Relaxed structures: Rb2CdPb

One point defect at a time was put into Rb2CdPb: Rb vacancy; Pb vacancy; Rb interstitial. The perfect cell has 32 atoms. Its lattice was held, and the atoms relaxed.

Rb2CdPb (Cmcm), relaxed in r2SCAN:
{"group": "Cmcm", "cell": {"a": 11.532, "b": 8.812, "c": 6.777}, "sites": [["Cd", "4a", 0, 0, 0], ["Pb", "4c", 0, 0.2593, 0.75], ["Rb", "8g", 0.1708, 0.3536, 0.25]]}

A neutral Rb vacancy in Rb2CdPb (Cmcm), 32-atom cell, spin-polarized, relaxed in r2SCAN:
31
Lattice="0 8.8124 6.7771 0 -8.8124 6.7771 11.5317 0 0" pbc="T T T"
Pb 0.385 -2.121 1.694
Rb 4.521 -1.418 1.694
Pb 5.661 2.055 1.694
Cd 0.091 0.122 3.421
Cd 5.781 -4.496 3.468
Rb 9.476 -2.962 4.819
Rb 7.706 1.117 4.844
Pb 11.436 -6.448 5.037
Rb 1.96 -3.104 5.1
Rb 3.741 1.236 5.052
Pb 11.436 2.365 5.129
Rb 1.96 5.708 5.065
Pb 5.726 -2.201 5.17
Rb 9.476 5.85 5.347
Cd 0.091 -8.69 6.744
Cd 5.781 4.317 6.697
Cd 5.7 -4.454 6.846
Cd 11.477 0.036 6.786
Rb 1.927 -5.68 8.471
Rb 9.457 -5.585 8.471
Pb 11.508 -2.249 8.471
Rb 3.789 -1.29 8.471
Rb 7.724 -1.285 8.471
Pb 5.721 2.09 8.471
Rb 1.96 3.134 8.471
Rb 9.444 3.084 8.471
Cd 5.7 -4.454 10.096
Cd 11.477 0.036 10.157
Pb 5.726 -2.201 11.773
Rb 3.741 1.236 11.891
Rb 7.706 1.117 12.098

A neutral Rb vacancy in Rb2CdPb (Cmcm), 32-atom cell, spin-polarized, relaxed in PBEsol:
31
Lattice="0 8.711 6.6758 0 -8.711 6.6758 11.3992 0 0" pbc="T T T"
Pb 0.5 -2.119 1.669
Rb 4.45 -1.434 1.669
Pb 5.568 1.993 1.669
Cd 0.091 0.12 3.345
Cd 5.722 -4.459 3.429
Rb 9.383 -2.898 4.688
Rb 7.617 1.127 4.779
Pb 11.26 -6.337 4.975
Rb 1.965 -3.068 5.02
Rb 3.641 1.21 4.965
Pb 11.26 2.374 5.038
Rb 1.965 5.643 4.994
Pb 5.691 -2.151 5.101
Rb 9.383 5.813 5.326
Cd 5.722 4.252 6.584
Cd 0.091 -8.591 6.668
Cd 5.62 -4.406 6.75
Cd 11.344 0.044 6.665
Rb 1.892 -5.62 8.345
Rb 9.33 -5.497 8.345
Pb 0.01 -2.235 8.345
Rb 3.743 -1.277 8.345
Rb 7.685 -1.28 8.345
Pb 5.636 2.034 8.345
Rb 9.318 3.009 8.345
Rb 1.925 3.088 8.345
Cd 5.62 -4.406 9.94
Cd 11.344 0.044 10.024
Pb 5.691 -2.151 11.588
Rb 3.641 1.21 11.725
Rb 7.617 1.127 11.911

A neutral Pb vacancy in Rb2CdPb (Cmcm), 32-atom cell, spin-polarized, relaxed in r2SCAN:
{"group": "Amm2", "cell": {"a": 11.532, "b": 13.554, "c": 17.625}, "sites": [["Cd", "4d", 0, 0.1226, 0.8755], ["Cd", "4d", 0, 0.1246, 0.3763], ["Cd", "4e", 0.5, 0.1096, 0.1242], ["Cd", "4e", 0.5, 0.1335, 0.6236], ["Pb", "2a", 0, 0, 0.2457], ["Pb", "2a", 0, 0, 0.744], ["Pb", "2b", 0.5, 0, 0.4986], ["Pb", "4d", 0, 0.2474, 0.0055], ["Pb", "4e", 0.5, 0.245, 0.2555], ["Rb", "4c", 0.1689, 0, 0.5521], ["Rb", "4c", 0.1775, 0, 0.0537], ["Rb", "4c", 0.3282, 0, 0.7929], ["Rb", "4c", 0.3291, 0, 0.3045], ["Rb", "8f", 0.1698, 0.2491, 0.1992], ["Rb", "8f", 0.3275, 0.2424, 0.4487]]}

A neutral Pb vacancy in Rb2CdPb (Cmcm), 32-atom cell, spin-polarized, relaxed in PBEsol:
{"group": "Amm2", "cell": {"a": 11.399, "b": 13.352, "c": 17.422}, "sites": [["Cd", "4d", 0, 0.1215, 0.8752], ["Cd", "4d", 0, 0.123, 0.3761], ["Cd", "4e", 0.5, 0.1079, 0.1267], ["Cd", "4e", 0.5, 0.1336, 0.623], ["Pb", "2a", 0, 0, 0.2427], ["Pb", "2a", 0, 0, 0.7412], ["Pb", "2b", 0.5, 0, 0.4965], ["Pb", "4d", 0, 0.2478, 0.0065], ["Pb", "4e", 0.5, 0.2455, 0.257], ["Rb", "4c", 0.1703, 0, 0.5518], ["Rb", "4c", 0.1759, 0, 0.053], ["Rb", "4c", 0.3261, 0, 0.7922], ["Rb", "4c", 0.3261, 0, 0.305], ["Rb", "8f", 0.1706, 0.2488, 0.1994], ["Rb", "8f", 0.3259, 0.2444, 0.4492]]}

A neutral Rb interstitial in Rb2CdPb (Cmcm), 32-atom cell, relaxed in r2SCAN:
33
Lattice="0 8.8124 6.7771 0 -8.8124 6.7771 11.5317 0 0" pbc="T T T"
Cd 11.478 -0.087 0.093
Rb 4.066 -1.566 1.47
Rb 7.956 -1.253 1.695
Pb 5.546 1.962 1.704
Cd 11.368 -0.007 3.337
Rb 3.138 -0.143 4.894
Rb 2.14 -3.719 4.995
Rb 9.761 -3.25 4.983
Pb 6.066 -2.374 4.993
Rb 7.544 1.228 4.985
Pb 11.335 2.336 4.983
Rb 3.64 3.206 5.01
Rb 9.544 5.687 4.983
Rb 1.679 6.158 4.971
Cd 11.401 -0.012 6.618
Cd 5.787 -4.62 6.701
Cd 6.17 4.445 6.909
Pb 0.255 -2.367 8.19
Rb 1.769 -5.915 8.324
Rb 9.429 -5.695 8.335
Rb 7.952 -1.25 8.274
Pb 5.569 1.979 8.268
Rb 4.051 -1.53 8.449
Rb 1.773 2.888 8.428
Rb 9.443 3.113 8.41
Pb 0.27 6.445 8.556
Cd 6.139 -4.374 9.824
Cd 11.466 -0.086 9.875
Cd 5.797 4.203 10.049
Pb 5.889 -2.248 11.749
Rb 3.833 1.122 11.759
Rb 7.677 1.196 11.761
Pb 11.415 2.035 11.762

A neutral Rb interstitial in Rb2CdPb (Cmcm), 32-atom cell, relaxed in PBEsol:
33
Lattice="0 8.711 6.6758 0 -8.711 6.6758 11.3992 0 0" pbc="T T T"
Cd 11.336 -0.083 0.101
Rb 4.006 -1.572 1.446
Rb 7.879 -1.239 1.667
Pb 5.465 1.917 1.666
Cd 11.233 -0.018 3.291
Rb 3.1 -0.114 4.813
Rb 2.126 -3.673 4.92
Rb 9.629 -3.212 4.908
Pb 6.002 -2.299 4.918
Rb 7.457 1.242 4.912
Pb 11.209 2.33 4.909
Rb 3.623 3.201 4.939
Rb 9.423 5.62 4.908
Rb 1.655 6.106 4.895
Cd 11.268 -0.024 6.515
Cd 5.724 -4.569 6.578
Cd 6.117 4.402 6.834
Pb 0.259 -2.376 8.069
Rb 1.758 -5.863 8.206
Rb 9.315 -5.64 8.212
Rb 7.875 -1.238 8.153
Pb 5.49 1.933 8.159
Rb 3.989 -1.529 8.32
Rb 1.763 2.837 8.3
Rb 9.329 3.068 8.283
Pb 0.276 6.336 8.428
Cd 6.081 -4.315 9.649
Cd 11.322 -0.082 9.717
Cd 5.733 4.153 9.923
Pb 5.836 -2.204 11.574
Rb 3.769 1.106 11.585
Rb 7.602 1.182 11.585
Pb 11.273 2.039 11.587
